Relaxed surfaces of Au2ZnSiSe4 (I-4)

Miller indices refer to the conventional cell with roughly a = 5.9 Å, c = 10.8 Å. A slab's termination, or an adsorbate's site, needn't be the most stable one. Unless it was free, the lattice is the bulk crystal's, which may come from another functional.

A (101) slab (6 Au, 12 Se, 3 Si and 3 Zn atoms), relaxed in r2SCAN with the first 10 atoms held:
24
Lattice="5.8716 0 0 -2.9358 6.2432 0 0 0 28.9216" pbc="T T F"
Au 0 5.913 11.448
Se -1.544 3.961 12.292
Zn 0 2.102 12.743
Se 4.599 0.114 13.434
Si 2.936 4.533 14.039
Se 1.544 2.764 14.539
Au 2.936 0.721 15.334
Se -1.663 5.049 15.89
Au 0 3.152 16.63
Se 4.327 1.2 17.474
Se 1.569 0.281 7.251
Se -0.995 2.549 7.882
Zn -0.288 4.812 8.461
Si 0.24 0.922 8.904
Au 3.364 3.498 9.534
Se 1.764 5.412 9.63
Se 1.405 1.678 10.755
Zn 3.011 5.666 17.918
Se 1.764 3.593 18.58
Si 3.003 1.759 19.271
Se -1.174 6.07 19.709
Au -0.152 3.572 20.131
Au -0.107 0.837 20.855
Se 3.892 2.325 21.337

A (110) slab (12 Au, 24 Se, 6 Si and 6 Zn atoms), relaxed in r2SCAN with the first 24 atoms held:
48
Lattice="8.3037 0 0 0 11.0197 0 0 0 26.6755" pbc="T T F"
Se 6.311 1.429 11.07
Se 2.16 6.939 11.07
Zn 0 0 11.262
Au 4.152 0 11.262
Au 0 5.51 11.262
Zn 4.152 5.51 11.262
Se 1.992 1.429 11.454
Se 6.144 6.939 11.454
Si 2.076 2.755 13.338
Au 6.228 2.755 13.338
Se 3.96 4.081 13.254
Au 2.076 8.265 13.338
Si 6.228 8.265 13.338
Se 8.112 9.591 13.254
Se 0.192 4.081 13.421
Se 4.344 9.591 13.421
Se 2.16 1.429 15.222
Se 6.311 6.939 15.222
Au 0 0 15.414
Zn 4.152 0 15.414
Zn 0 5.51 15.414
Au 4.152 5.51 15.414
Se 6.144 1.429 15.606
Se 1.992 6.939 15.606
Se 5.964 1.669 7.198
Se 1.871 7.093 7.317
Au 7.418 10.971 8.051
Zn 0.554 5.743 8.598
Se 3.642 9.996 8.747
Se 4.713 4.503 9.027
Si 6.261 2.756 9.112
Si 2.089 8.387 9.149
Se 0.089 3.614 9.32
Se 8.301 9.29 9.54
Au 3.05 3.014 9.919
Au 5.224 8.63 9.949
Au 3.08 3.12 16.727
Au 5.253 8.524 16.756
Se 0.003 3.78 17.136
Se 8.215 9.124 17.356
Si 6.215 2.877 17.527
Si 2.042 8.266 17.563
Se 3.59 10.012 17.648
Se 4.662 4.486 17.929
Zn 7.75 0.233 18.078
Au 0.886 5.461 18.624
Se 6.433 1.583 19.358
Se 2.34 7.178 19.477

A (121) slab (10 Au, 20 Se, 5 Si and 5 Zn atoms), relaxed in r2SCAN with the first 14 atoms held:
40
Lattice="6.899 0 0 0.5968 10.7792 0 0 0 26.7026" pbc="T T F"
Au 3.45 0.8 11.291
Se 4.94 5.383 11.419
Au 2.499 4.659 11.93
Se 3.74 9.139 12.219
Si 1.548 8.519 12.568
Se 2.34 2.348 13.102
Zn 6.899 1.599 13.207
Se 1.473 6.426 13.532
Au 5.948 5.459 13.845
Se 7.438 10.042 13.974
Au 4.997 9.318 14.484
Se 5.642 3.019 14.773
Si 3.45 2.399 15.122
Se 4.839 7.007 15.657
Se 5.368 0.002 6.419
Se 4.805 3.89 8.02
Si 4.526 10.325 8.019
Se 4.302 8.045 8.189
Au 6.017 0.584 8.731
Se 2.157 0.715 8.846
Zn 2.799 3.047 8.977
Au 2.144 8.014 9.286
Se 1.18 4.706 9.59
Si 5.95 3.949 9.928
Zn 4.896 7.644 10.595
Se 7.18 8.72 10.671
Se 5.887 1.803 10.918
Zn 2.539 6.137 15.785
Se 3.354 0.33 16.088
Au 1.152 10.767 16.321
Se 2.116 3.782 16.396
Se 1.064 7.696 17.02
Zn 5.766 10.778 17.648
Si 5.873 7.104 17.755
Au 3.832 4.442 17.962
Au 2.901 8.288 18.446
Au 6.469 3.181 18.5
Se 0.256 0.873 18.609
Se 5.159 8.846 19.092
Se 5.674 5.368 19.261

A (211) slab (10 Au, 20 Se, 5 Si and 5 Zn atoms), relaxed in r2SCAN with the first 14 atoms held:
40
Lattice="6.899 0 0 -0.5968 10.7792 0 0 0 26.5481" pbc="T T F"
Se 1.959 2.333 11.097
Si 2.853 8.38 11.58
Se 0.66 9.065 11.775
Zn 1.902 4.521 12.219
Se 6.461 5.122 12.677
Au 0.951 0.661 12.857
Se 5.426 1.564 13.325
Au 6.302 7.581 13.496
Se 3.861 8.453 13.652
Si 5.351 3.721 14.134
Se 3.159 4.406 14.329
Zn 3.804 10.641 14.773
Se 2.06 0.462 15.232
Au 2.853 6.781 15.412
Se 2.205 3.398 7.512
Se 0.784 0.091 8.044
Se 6.162 7.007 8.071
Zn 3.854 1.978 8.402
Au 2.427 10.312 8.809
Si 0.966 2.218 8.951
Se 5.812 3.183 9.064
Au 1.381 6.531 9.128
Zn -0.451 8.872 9.526
Au 5.766 5.865 10.314
Se 4.211 9.8 10.359
Se 3.095 6.207 10.817
Au 4.487 2.033 10.935
Se 0.449 7.673 15.798
Se 6.575 3.758 16.05
Au 2.379 2.849 16.461
Si 0.356 9.819 16.747
Se 5.001 10.261 16.888
Au 5.265 1.956 17.282
Zn 6.553 5.921 17.29
Se 4.132 6.226 17.769
Si 2.662 4.532 18.247
Au 2.805 8.215 18.235
Se 3.3 2.466 18.82
Se 1.186 9.907 18.799
Se 0.835 5.244 19.251
